Relaxed structures from a DFT study of gaseous NbO(NH2)2; name: diamidooxoniobium

They can include metastable forms and fragments. An ion may have rearranged or come apart. Learned potentials proposed many of the starting structures.

The neutral form of NbO(NH2)2 (4 H, 2 N, 1 Nb and 1 O atoms, doublet), relaxed in ωB97X-D3(BJ):
8
pbc="F F F"
Nb -0.105 -0.477 -0.283
O -0.425 -1.908 -1.135
N 1.618 0.428 -0.703
H 1.984 1.283 -0.306
H 2.283 0.077 -1.38
N -1.5 0.097 1.016
H -1.496 0.913 1.615
H -2.358 -0.415 1.175

The cation of NbO(NH2)2 (4 H, 2 N, 1 Nb and 1 O atoms, charge +1, singlet), relaxed in ωB97X-D3(BJ):
8
pbc="F F F"
Nb 0.145 -0.863 0.123
O -0.446 -1.746 -1.151
N 1.5 0.324 -0.556
H 1.865 1.154 -0.096
H 1.838 0.294 -1.513
N -1.331 0.062 0.945
H -1.272 0.862 1.569
H -2.3 -0.086 0.68

The anion of NbO(NH2)2 (4 H, 2 N, 1 Nb and 1 O atoms, charge -1, singlet), relaxed in ωB97X-D3(BJ):
8
pbc="F F F"
Nb -0.056 -0.448 -0.182
O -0.254 -2.03 -0.824
N 1.654 0.465 -0.791
H 2.022 1.375 -0.562
H 2.296 0.004 -1.424
N -1.58 0.13 1.031
H -1.722 0.993 1.533
H -2.359 -0.488 1.219
